Relaxed structures from a DFT study of atomic N adsorbed on bare C54-TiSi2(001)

They can include metastable forms and reference structures, such as a clean host or a free molecule. Learned potentials proposed many of the starting structures, and made any amorphous part.

A slab (NSi64Ti32), relaxed in r2SCAN+rVV10 with the first 48 atoms held:
97
Lattice="12.5473 0 0 -1.763 12.492 0 0 0 23" pbc="T T F"
Si 4.962 0.254 5
Ti 2.242 0.781 5
Si 12.07 1.307 5
Si 9.447 1.816 5
Ti 6.727 2.342 5
Si 4.008 2.869 5
Si 1.384 3.377 5
Ti 11.212 3.904 5
Si 8.493 4.43 5
Si 5.869 4.939 5
Ti 3.15 5.465 5
Si 0.43 5.992 5
Si 10.354 6.5 5
Ti 7.635 7.027 5
Si 4.915 7.553 5
Si 2.292 8.062 5
Ti -0.428 8.588 5
Si 9.4 9.115 5
Si 6.776 9.623 5
Ti 4.057 10.15 5
Si 1.337 10.676 5
Si -1.286 11.184 5
Ti 8.542 11.711 5
Si 5.822 12.238 5
Ti 0 0 7.127
Si 9.828 0.527 7.127
Si 7.204 1.035 7.127
Ti 4.485 1.562 7.127
Si 1.765 2.088 7.127
Si 11.689 2.596 7.127
Ti 8.97 3.123 7.127
Si 6.25 3.65 7.127
Si 3.627 4.158 7.127
Ti 0.907 4.684 7.127
Si 10.735 5.211 7.127
Si 8.112 5.719 7.127
Ti 5.392 6.246 7.127
Si 2.673 6.773 7.127
Si 0.049 7.281 7.127
Ti 9.877 7.808 7.127
Si 7.157 8.334 7.127
Si 4.534 8.842 7.127
Ti 1.815 9.369 7.127
Si -0.905 9.896 7.127
Si 9.019 10.404 7.127
Ti 6.299 10.931 7.127
Si 3.58 11.457 7.127
Si 0.956 11.965 7.127
Ti 11.664 6.247 9.25
Ti 8.09 9.367 9.25
Si 3.538 0.57 9.265
Si 0.907 1.056 9.269
Ti 10.758 1.561 9.34
Si 8.063 2.067 9.269
Si 5.43 2.554 9.265
Ti 2.704 3.129 9.258
Si -0.047 3.699 9.292
Si 9.891 4.192 9.259
Ti 7.195 4.687 9.33
Si 4.5 5.17 9.271
Si 1.848 5.678 9.294
Si 8.931 6.818 9.292
Si 6.31 7.296 9.264
Si 0.897 8.318 9.265
Si 10.823 8.797 9.292
Si 5.359 9.936 9.293
Si 2.706 10.446 9.271
Ti 0.012 10.928 9.33
Si 9.863 11.422 9.259
Si 7.253 11.916 9.292
Ti 4.503 12.486 9.259
Ti 3.603 7.808 9.362
Si 11.302 0.054 11.387
Ti 8.605 0.75 11.401
Si 5.977 1.283 11.401
Si 2.992 1.847 11.405
Ti 0.366 2.373 11.402
Si 10.217 3.069 11.388
Si 7.687 3.198 11.405
Ti 4.922 3.757 11.396
Ti 9.339 5.502 11.398
Si 6.616 6.141 11.386
Si 4.104 6.235 11.409
Ti 1.441 7.014 11.391
Ti 5.767 8.601 11.391
Si 3.104 9.383 11.409
Si 0.59 9.474 11.386
Ti 10.415 10.113 11.398
Si 5.031 11.249 11.449
Ti 2.287 11.863 11.396
Si -0.478 12.418 11.403
Si 2.181 4.361 11.452
Si -0.435 5.052 11.456
Si 11.219 7.428 11.466
Si 8.534 8.188 11.466
Si 7.644 10.562 11.456
N 4.484 1.555 12.276

A slab (NSi64Ti32), relaxed in rev-vdW-DF2 with the first 48 atoms held:
97
Lattice="12.6175 0 0 -1.7729 12.5619 0 0 0 23.1288" pbc="T T F"
Si 4.99 0.255 5.028
Ti 2.255 0.785 5.028
Si 12.138 1.314 5.028
Si 9.5 1.826 5.028
Ti 6.765 2.355 5.028
Si 4.03 2.885 5.028
Si 1.392 3.396 5.028
Ti 11.275 3.926 5.028
Si 8.541 4.455 5.028
Si 5.902 4.967 5.028
Ti 3.168 5.496 5.028
Si 0.432 6.026 5.028
Si 10.412 6.536 5.028
Ti 7.678 7.066 5.028
Si 4.942 7.595 5.028
Si 2.305 8.107 5.028
Ti -0.43 8.636 5.028
Si 9.453 9.166 5.028
Si 6.814 9.677 5.028
Ti 4.08 10.207 5.028
Si 1.344 10.736 5.028
Si -1.293 11.247 5.028
Ti 8.59 11.777 5.028
Si 5.855 12.306 5.028
Ti 0 0 7.167
Si 9.883 0.53 7.167
Si 7.244 1.041 7.167
Ti 4.51 1.571 7.167
Si 1.775 2.1 7.167
Si 11.755 2.611 7.167
Ti 9.02 3.141 7.167
Si 6.285 3.67 7.167
Si 3.647 4.181 7.167
Ti 0.912 4.71 7.167
Si 10.795 5.24 7.167
Si 8.157 5.751 7.167
Ti 5.422 6.281 7.167
Si 2.688 6.811 7.167
Si 0.049 7.322 7.167
Ti 9.932 7.852 7.167
Si 7.197 8.381 7.167
Si 4.559 8.892 7.167
Ti 1.825 9.421 7.167
Si -0.91 9.951 7.167
Si 9.069 10.462 7.167
Ti 6.334 10.992 7.167
Si 3.6 11.521 7.167
Si 0.961 12.032 7.167
Ti 6.325 0.003 9.301
Si 3.578 0.572 9.311
Si 0.925 1.042 9.298
Si 8.121 2.061 9.311
Si 5.475 2.558 9.337
Ti 2.715 3.137 9.308
Si -0.013 3.651 9.331
Si 9.948 4.179 9.319
Si 4.536 5.207 9.307
Si 1.86 5.7 9.331
Si 8.994 6.863 9.335
Si 6.318 7.352 9.317
Si 0.901 8.386 9.324
Si 10.852 8.887 9.313
Ti 8.121 9.426 9.297
Si 5.377 10.005 9.347
Si 2.729 10.51 9.322
Si 9.896 11.521 9.32
Ti 10.813 1.568 9.372
Ti 7.24 4.714 9.389
Ti -0.874 6.268 9.371
Ti 3.602 7.862 9.407
Ti 0.022 10.978 9.353
Si 7.27 11.993 9.351
Si 7.753 3.205 11.438
Ti 5.066 3.887 11.445
Ti 9.434 5.532 11.423
Si 4.159 6.332 11.441
Ti 1.421 7.037 11.407
Si 11.164 7.68 11.441
Ti 10.396 10.196 11.444
Si -0.634 12.332 11.403
Si 11.268 0.122 11.485
Ti 8.582 0.737 11.469
Si 5.819 1.197 11.55
Si 3.32 1.957 11.476
Ti 0.579 2.308 11.454
Si 10.349 3.051 11.468
Si 2.315 4.449 11.527
Si -0.285 4.837 11.475
Si 6.721 6.222 11.458
Si 8.532 8.199 11.527
Ti 5.792 8.678 11.453
Si 3.066 9.41 11.48
Si 0.505 9.509 11.489
Si 7.685 10.601 11.531
Si 4.885 11.351 11.542
Ti 2.078 11.872 11.452
N 2.263 0.8 12.283

A slab (NSi64Ti32), relaxed in vdW-DF2 with the first 48 atoms held:
97
Lattice="12.8861 0 0 -1.8106 12.8293 0 0 0 23.621" pbc="T T F"
Si 5.096 0.261 5.135
Ti 2.303 0.802 5.135
Si 12.396 1.342 5.135
Si 9.702 1.865 5.135
Ti 6.909 2.405 5.135
Si 4.116 2.946 5.135
Si 1.421 3.468 5.135
Ti 11.515 4.009 5.135
Si 8.722 4.55 5.135
Si 6.028 5.072 5.135
Ti 3.235 5.613 5.135
Si 0.442 6.154 5.135
Si 10.634 6.676 5.135
Ti 7.841 7.217 5.135
Si 5.048 7.757 5.135
Si 2.354 8.28 5.135
Ti -0.44 8.82 5.135
Si 9.654 9.361 5.135
Si 6.959 9.883 5.135
Ti 4.166 10.424 5.135
Si 1.373 10.964 5.135
Si -1.321 11.486 5.135
Ti 8.773 12.027 5.135
Si 5.979 12.568 5.135
Ti 0 0 7.319
Si 10.093 0.541 7.319
Si 7.399 1.063 7.319
Ti 4.606 1.604 7.319
Si 1.813 2.144 7.319
Si 12.005 2.666 7.319
Ti 9.212 3.207 7.319
Si 6.419 3.749 7.319
Si 3.725 4.27 7.319
Ti 0.931 4.811 7.319
Si 11.025 5.352 7.319
Si 8.331 5.873 7.319
Ti 5.538 6.415 7.319
Si 2.745 6.956 7.319
Si 0.05 7.478 7.319
Ti 10.144 8.019 7.319
Si 7.35 8.559 7.319
Si 4.656 9.081 7.319
Ti 1.864 9.622 7.319
Si -0.929 10.163 7.319
Si 9.262 10.685 7.319
Ti 6.469 11.226 7.319
Si 3.677 11.766 7.319
Si 0.982 12.288 7.319
Si 10.079 4.34 9.442
Si 3.628 0.594 9.453
Si 0.864 1.006 9.543
Ti 10.992 1.631 9.534
Si 8.232 2.188 9.52
Si 5.639 2.63 9.525
Ti 2.758 3.227 9.475
Si 0.079 3.672 9.469
Si 4.603 5.399 9.476
Si 9.156 7.054 9.491
Si 6.491 7.414 9.511
Ti 3.665 8.047 9.543
Si 11.162 9.027 9.513
Si 5.635 10.148 9.503
Si 2.672 10.784 9.462
Ti 0.03 11.213 9.546
Si 10.207 11.712 9.451
Si 7.274 12.335 9.472
Ti 7.4 4.789 9.58
Si 1.833 5.821 9.589
Ti -0.9 6.378 9.604
Si 0.907 8.588 9.56
Ti 8.297 9.651 9.571
Ti 4.61 12.794 9.603
Si 11.428 3.692 11.438
Si 4.051 10.316 11.388
Si 8.866 12.314 11.395
Ti 5.051 4.043 11.548
Ti 8.473 0.727 11.641
Si 3.422 1.976 11.573
Ti 9.641 5.719 11.601
Si 4.117 6.525 11.627
Ti 6.081 8.755 11.619
Ti 10.631 10.406 11.615
Ti 0.803 2.416 11.657
Si 6.668 6.198 11.692
Ti 1.298 7.132 11.691
Si 8.96 8.22 11.72
Si 1.325 9.748 11.731
Ti 2.067 12.235 11.679
Si 5.817 1.57 11.816
Si 8.854 3.254 11.751
Si 2.354 4.606 11.761
Si 11.452 7.954 11.757
Si -0.73 12.62 11.75
N 2.372 0.841 12.441
Si -0.781 5.827 12.542
Si 8.067 10.267 12.492
Si 4.59 12.308 12.69

A slab (NSi64Ti32), relaxed in optB88-vdW with the first 48 atoms held:
97
Lattice="12.6778 0 0 -1.7814 12.6219 0 0 0 23.2392" pbc="T T F"
Si 5.014 0.257 5.052
Ti 2.265 0.789 5.052
Si 12.195 1.321 5.052
Si 9.545 1.835 5.052
Ti 6.797 2.366 5.052
Si 4.05 2.899 5.052
Si 1.398 3.412 5.052
Ti 11.329 3.945 5.052
Si 8.581 4.476 5.052
Si 5.93 4.99 5.052
Ti 3.183 5.522 5.052
Si 0.434 6.054 5.052
Si 10.462 6.568 5.052
Ti 7.714 7.1 5.052
Si 4.966 7.632 5.052
Si 2.316 8.146 5.052
Ti -0.433 8.677 5.052
Si 9.498 9.21 5.052
Si 6.847 9.723 5.052
Ti 4.099 10.256 5.052
Si 1.351 10.787 5.052
Si -1.299 11.3 5.052
Ti 8.631 11.833 5.052
Si 5.883 12.365 5.052
Ti 0 0 7.201
Si 9.93 0.532 7.201
Si 7.279 1.046 7.201
Ti 4.532 1.578 7.201
Si 1.783 2.11 7.201
Si 11.811 2.623 7.201
Ti 9.063 3.156 7.201
Si 6.315 3.688 7.201
Si 3.665 4.201 7.201
Ti 0.916 4.733 7.201
Si 10.847 5.265 7.201
Si 8.196 5.779 7.201
Ti 5.448 6.311 7.201
Si 2.701 6.843 7.201
Si 0.049 7.357 7.201
Ti 9.98 7.889 7.201
Si 7.231 8.421 7.201
Si 4.581 8.934 7.201
Ti 1.834 9.466 7.201
Si -0.914 9.999 7.201
Si 9.113 10.512 7.201
Ti 6.364 11.045 7.201
Si 3.617 11.576 7.201
Si 0.966 12.089 7.201
Ti 6.356 0.005 9.337
Si 3.593 0.587 9.346
Si 0.925 1.053 9.338
Ti 2.726 3.148 9.34
Si 4.568 5.229 9.347
Si 10.909 8.917 9.346
Ti 8.16 9.467 9.338
Ti 10.864 1.579 9.426
Si 8.166 2.068 9.354
Si 5.501 2.564 9.368
Si -0.016 3.673 9.37
Si 9.988 4.203 9.356
Ti 7.277 4.737 9.447
Si 1.873 5.718 9.368
Ti -0.876 6.299 9.409
Si 9.033 6.902 9.362
Si 6.34 7.393 9.361
Si 0.915 8.422 9.366
Si 5.406 10.061 9.392
Si 2.731 10.562 9.362
Ti 0.018 11.027 9.41
Si 9.946 11.573 9.356
Si 7.303 12.041 9.393
Ti 3.619 7.895 9.451
Ti 9.454 5.568 11.444
Ti 1.452 7.054 11.439
Si -0.662 12.433 11.449
Si 11.292 0.066 11.531
Ti 8.611 0.715 11.496
Si 3.308 2.001 11.54
Ti 0.565 2.34 11.491
Si 10.401 3.114 11.516
Si 7.81 3.185 11.497
Ti 5.101 3.892 11.476
Si -0.258 4.871 11.518
Si 4.166 6.329 11.491
Si 6.719 6.279 11.514
Si 11.204 7.718 11.482
Ti 5.829 8.745 11.486
Si 0.562 9.52 11.542
Si 3.119 9.497 11.53
Ti 10.491 10.242 11.465
Ti 2.06 11.94 11.481
Si 5.818 1.213 11.598
Si 2.342 4.428 11.601
Si 8.608 8.223 11.587
Si 7.803 10.555 11.655
Si 4.829 11.497 11.653
N 2.29 0.793 12.32

A slab (NSi64Ti32), relaxed in RPBE with the first 48 atoms held:
97
Lattice="12.7079 0 0 -1.7856 12.6519 0 0 0 23.2944" pbc="T T F"
Si 5.026 0.257 5.064
Ti 2.271 0.791 5.064
Si 12.225 1.324 5.064
Si 9.568 1.839 5.064
Ti 6.813 2.372 5.064
Si 4.059 2.906 5.064
Si 1.402 3.42 5.064
Ti 11.355 3.954 5.064
Si 8.602 4.487 5.064
Si 5.944 5.002 5.064
Ti 3.19 5.535 5.064
Si 0.435 6.069 5.064
Si 10.486 6.583 5.064
Ti 7.733 7.117 5.064
Si 4.978 7.65 5.064
Si 2.321 8.165 5.064
Ti -0.433 8.698 5.064
Si 9.52 9.232 5.064
Si 6.863 9.746 5.064
Ti 4.109 10.28 5.064
Si 1.354 10.813 5.064
Si -1.302 11.327 5.064
Ti 8.651 11.861 5.064
Si 5.896 12.395 5.064
Ti 0 0 7.218
Si 9.954 0.534 7.218
Si 7.296 1.048 7.218
Ti 4.542 1.582 7.218
Si 1.788 2.115 7.218
Si 11.839 2.629 7.218
Ti 9.085 3.163 7.218
Si 6.33 3.697 7.218
Si 3.673 4.211 7.218
Ti 0.919 4.744 7.218
Si 10.872 5.278 7.218
Si 8.216 5.792 7.218
Ti 5.461 6.326 7.218
Si 2.707 6.86 7.218
Si 0.05 7.374 7.218
Ti 10.003 7.908 7.218
Si 7.249 8.441 7.218
Si 4.592 8.955 7.218
Ti 1.838 9.489 7.218
Si -0.917 10.023 7.218
Si 9.134 10.537 7.218
Ti 6.38 11.071 7.218
Si 3.626 11.604 7.218
Si 0.968 12.118 7.218
Ti 6.371 0.001 9.363
Si 3.601 0.572 9.38
Si 0.934 1.053 9.364
Ti 10.889 1.581 9.44
Si 8.175 2.074 9.376
Si 5.516 2.575 9.408
Ti 2.736 3.157 9.374
Si -0.019 3.677 9.395
Si 10.02 4.212 9.387
Si 4.565 5.241 9.373
Si 1.879 5.74 9.401
Ti -0.883 6.315 9.438
Si 9.052 6.915 9.406
Si 6.365 7.406 9.383
Si 0.903 8.443 9.392
Si 10.935 8.954 9.381
Ti 8.179 9.495 9.359
Si 5.412 10.077 9.418
Si 2.754 10.585 9.385
Ti 0.024 11.058 9.422
Si 9.966 11.603 9.387
Si 7.328 12.079 9.419
Ti 7.29 4.748 9.458
Ti 3.629 7.916 9.472
Ti 0.574 2.332 11.536
Si 10.415 3.084 11.544
Si 7.807 3.216 11.514
Ti 5.097 3.909 11.532
Si -0.279 4.864 11.547
Ti 9.5 5.575 11.506
Si 6.768 6.278 11.533
Si 4.192 6.369 11.516
Ti 1.431 7.084 11.49
Si 11.227 7.746 11.516
Ti 5.84 8.744 11.54
Si 3.087 9.481 11.55
Ti 10.473 10.274 11.531
Ti 2.109 11.949 11.535
Si -0.629 12.435 11.482
Si 11.354 0.113 11.556
Ti 8.644 0.741 11.555
Si 5.864 1.206 11.622
Si 3.344 1.953 11.553
Si 2.329 4.48 11.602
Si 8.595 8.265 11.607
Si 0.51 9.568 11.563
Si 7.74 10.684 11.605
Si 4.928 11.43 11.615
N 2.277 0.809 12.401

The free adsorbate (N2), relaxed in optB88-vdW:
2
N2
N 0.549 -0.022 -0.015
N -0.549 0.022 0.015
